Relaxed structures: R-3m Ge4As2Te7(0001) on I4/mmm Sr4As2O(001)

5 cells of Ge4As2Te7(0001) on 3 of Sr4As2O(001), with [10-10] along [1-10]; the film is strained by −0.9% and −4.6% in the plane and +2.9% along its normal. The learned potential PET-MAD placed the film on the substrate, for up to three pairs of terminations. DFT then relaxed up to 6 Å on each side of the interface, with the rest of the substrate held and the rest of the film rigid, and the same atoms of each slab alone.

The interface (28 As, 20 Ge, 9 O, 36 Sr and 35 Te atoms), relaxed in r2SCAN+rVV10:
128
Lattice="4.8388 4.8388 0 -9.6777 4.8388 0 0 0 60.48" pbc="T T F"
Sr 0.001 0.007 7.258
Sr -4.838 4.846 7.258
Sr 0.001 4.846 7.258
As -2.423 2.415 7.791
As 2.415 2.415 7.791
As -2.423 7.254 7.791
O -4.839 4.838 9.862
O 0 4.838 9.862
O 4.839 4.838 9.862
Sr -0.003 2.42 9.99
Sr -7.26 4.838 9.988
Sr -2.421 4.838 9.988
Sr 2.418 4.838 9.988
Sr -4.841 7.259 9.99
Sr -0.003 7.259 9.99
As -2.419 2.419 12.247
As 2.419 2.419 12.247
As -2.419 7.258 12.247
Sr 0 0 12.856
Sr -4.839 4.839 12.856
Sr 0 4.839 12.856
Sr -2.419 2.419 15.358
Sr 2.419 2.419 15.358
Sr -2.419 7.258 15.358
As 0 0 15.968
As -4.839 4.839 15.968
As 0 4.839 15.968
Sr -4.839 2.419 18.183
O -2.419 2.419 18.183
Sr 0 2.419 18.183
O 2.419 2.419 18.183
Sr -7.258 4.839 18.183
Sr -2.419 4.839 18.183
Sr 2.419 4.839 18.183
Sr -4.839 7.258 18.183
O -2.419 7.258 18.183
As 0 0 20.398
As -4.839 4.839 20.398
As 0 4.839 20.398
Sr -2.419 2.419 21.007
Sr 2.419 2.419 21.007
Sr -2.419 7.258 21.007
Sr 0 0 23.509
Sr -4.839 4.839 23.509
Sr 0 4.839 23.509
As -2.419 2.419 24.119
As 2.419 2.419 24.119
As -2.419 7.258 24.119
Sr 0.007 2.415 26.344
Sr -2.419 4.838 26.314
Sr -4.843 7.262 26.31
O 0.001 0 26.405
Sr -4.836 2.427 26.397
Sr -7.25 4.837 26.373
O -4.834 4.847 26.358
O -0.002 4.838 26.415
Sr 2.414 4.851 26.362
As -2.401 2.433 28.543
As 2.428 2.429 28.542
As -2.435 7.251 28.521
Sr -0.073 4.761 29.134
Sr -4.862 9.632 29.12
Sr -4.748 4.965 29.166
Te -5.258 7.411 31.812
Te 0.55 1.755 31.938
Te -6.289 3.627 31.898
Te -2.389 4.662 31.923
Te 1.526 5.669 31.989
As -6.964 5.894 33.45
As -3.159 6.839 33.45
As -4.091 3.078 33.522
As -0.1 4.13 33.632
As 3.756 5.084 33.592
Te -1.764 2.322 35.403
Te 2.081 3.313 35.419
Te -8.555 4.288 35.408
Te -4.671 5.25 35.409
Te -0.785 6.213 35.404
Ge 0.409 1.682 37.135
Ge -6.366 3.618 37.135
Ge -2.495 4.586 37.135
Ge 1.377 5.553 37.135
Ge -5.398 7.489 37.135
Te -4.056 2.955 38.975
Te -0.185 3.923 38.975
Te 3.686 4.891 38.975
Te -6.959 5.859 38.975
Te -3.088 6.827 38.975
Ge -1.852 2.326 40.739
Ge 2.019 3.294 40.739
Ge -4.756 5.23 40.739
Ge -0.885 6.197 40.739
Ge -3.788 9.101 40.739
Te 0.457 1.661 42.546
Te -6.317 3.596 42.546
Te -2.446 4.564 42.546
Te 1.425 5.532 42.546
Te -5.349 7.467 42.546
Ge -4.108 2.974 44.352
Ge -0.237 3.942 44.352
Ge 3.634 4.91 44.352
Ge -7.011 5.878 44.352
Ge -3.14 6.845 44.352
Te -1.808 2.304 46.12
Te 2.063 3.272 46.12
Te -4.711 5.207 46.12
Te -0.84 6.175 46.12
Te -3.743 9.079 46.12
Ge 0.408 1.681 47.963
Ge -6.367 3.616 47.963
Ge -2.496 4.584 47.963
Ge 1.375 5.552 47.963
Ge -5.399 7.487 47.963
Te -4.108 2.913 49.68
Te -0.237 3.881 49.68
Te 3.634 4.849 49.68
Te -7.012 5.816 49.68
Te -3.141 6.784 49.68
As -1.917 2.271 51.562
As 1.954 3.238 51.562
As -4.821 5.174 51.562
As -0.95 6.142 51.562
As -3.853 9.045 51.562
Te 0.363 1.572 53.155
Te -6.412 3.507 53.155
Te -2.541 4.475 53.155
Te 1.33 5.443 53.155
Te -5.444 7.378 53.155

The strained slab of R-3m Ge4As2Te7(0001) alone (10 As, 20 Ge and 35 Te atoms), relaxed in r2SCAN+rVV10:
65
Lattice="4.8388 4.8388 0 -9.6777 4.8388 0 0 0 34.56" pbc="T T F"
Te 0.542 1.747 6.694
Te -6.232 3.684 6.695
Te -2.361 4.652 6.696
Te 1.51 5.618 6.695
Te -5.265 7.554 6.694
As -4.058 3.058 8.249
As -0.187 4.026 8.249
As 3.685 4.994 8.249
As -6.962 5.962 8.249
As -3.091 6.931 8.249
Te -1.765 2.356 10.15
Te -4.668 5.259 10.15
Te -0.797 6.226 10.15
Te 2.106 3.323 10.15
Te -8.539 4.291 10.151
Ge 0.415 1.698 11.862
Ge -6.36 3.634 11.862
Ge -2.488 4.601 11.862
Ge 1.383 5.569 11.862
Ge -5.392 7.505 11.862
Te -4.05 2.971 13.702
Te -0.179 3.939 13.702
Te 3.692 4.907 13.702
Te -6.953 5.875 13.702
Te -3.082 6.842 13.702
Ge -1.846 2.342 15.467
Ge 2.025 3.31 15.467
Ge -4.75 5.245 15.467
Ge -0.879 6.213 15.467
Ge -3.782 9.117 15.467
Te 0.463 1.676 17.274
Te -6.311 3.612 17.274
Te -2.44 4.58 17.274
Te 1.431 5.548 17.274
Te -5.343 7.483 17.274
Ge -4.102 2.99 19.079
Ge -0.231 3.958 19.079
Ge 3.64 4.926 19.079
Ge -7.005 5.894 19.079
Ge -3.134 6.861 19.079
Te -1.802 2.32 20.847
Te 2.069 3.288 20.847
Te -4.705 5.223 20.847
Te -0.834 6.191 20.847
Te -3.737 9.094 20.847
Ge 0.414 1.697 22.69
Ge -6.361 3.632 22.69
Ge -2.49 4.6 22.69
Ge 1.381 5.568 22.69
Ge -5.393 7.503 22.69
Te -4.102 2.929 24.407
Te -0.231 3.897 24.407
Te 3.64 4.864 24.407
Te -7.006 5.832 24.407
Te -3.134 6.8 24.407
As -1.911 2.286 26.289
As 1.96 3.254 26.289
As -4.815 5.19 26.289
As -0.944 6.158 26.289
As -3.847 9.061 26.289
Te 0.369 1.588 27.882
Te -6.406 3.523 27.882
Te -2.535 4.491 27.882
Te 1.336 5.459 27.882
Te -5.438 7.394 27.882
